Relaxed point defects in Zr2InN (P63/mmc)

Each is one defect in a periodic cell, named by the atoms that it adds and removes. Nearby atoms may have rearranged, and its site needn't be the most stable one. Unless it was free, the lattice is the bulk crystal's, which may come from another functional.

One interstitial N atom (In18N19Zr36), relaxed in r2SCAN with the lattice free:
73
Lattice="4.9399 8.5561 0 4.9399 -8.5561 0 0 0 -15.0212" pbc="T T T"
N 4.937 -2.856 -14.99
N 0 -0.002 -14.971
N 3.296 -0.002 -14.971
N 6.588 0.004 -14.99
N 1.648 2.852 -14.971
N 4.961 2.862 -14.978
N 8.215 2.862 -14.978
N 3.299 5.7 -14.99
N 6.588 5.681 -14.978
Zr 4.928 -4.745 -13.734
Zr 3.296 -1.919 -13.734
Zr 6.588 -1.903 -13.742
Zr 1.648 0.95 -13.694
Zr 4.957 0.956 -13.734
Zr 8.219 0.956 -13.734
Zr 3.308 3.811 -13.734
Zr 6.588 3.802 -13.718
Zr 4.94 6.637 -13.734
In 4.937 -6.653 -11.253
In 3.298 -3.802 -11.251
In 6.588 -3.799 -11.257
In 1.648 -0.957 -11.253
In 4.946 -0.954 -11.257
In 8.23 -0.954 -11.257
In 3.299 1.903 -11.253
In 6.588 1.896 -11.251
In 4.938 4.754 -11.251
Zr 4.946 -4.748 -8.779
Zr 3.303 -1.902 -8.779
Zr 6.588 -1.903 -8.769
Zr 1.648 0.95 -8.786
Zr 4.945 0.942 -8.778
Zr 8.231 0.942 -8.778
Zr 3.29 3.808 -8.778
Zr 6.588 3.802 -8.78
Zr 4.933 6.654 -8.778
N 4.945 -2.851 -7.511
N 8.231 -2.851 -7.511
N 0 -0.002 -7.526
N 3.296 -0.002 -7.526
N 6.588 -0.005 -7.511
N 1.648 2.852 -7.526
N 4.957 2.86 -7.543
N 8.219 2.86 -7.543
N 6.588 5.685 -7.543
Zr 4.901 -6.633 -6.302
Zr 3.294 -3.804 -6.264
Zr 6.588 -3.813 -6.25
Zr 1.648 -0.998 -6.302
Zr 4.934 -0.947 -6.25
Zr 8.242 -0.947 -6.25
Zr 3.335 1.923 -6.302
Zr 6.588 1.901 -6.264
Zr 4.942 4.752 -6.264
In 1.648 0.95 -4.165
In 4.928 -4.735 -3.753
In 3.305 -1.924 -3.753
In 4.965 0.951 -3.753
In 8.211 0.951 -3.753
In 3.308 3.821 -3.753
In 6.588 3.802 -3.75
In 4.931 6.632 -3.753
In 6.588 -1.903 -3.745
N 1.648 0.949 -2.14
Zr 4.979 -6.677 -1.213
Zr 3.285 -3.809 -1.219
Zr 6.588 -3.788 -1.213
Zr 4.955 -0.96 -1.213
Zr 8.221 -0.96 -1.213
Zr 1.648 -0.909 -1.213
Zr 3.258 1.879 -1.213
Zr 6.588 1.911 -1.219
Zr 4.951 4.747 -1.219
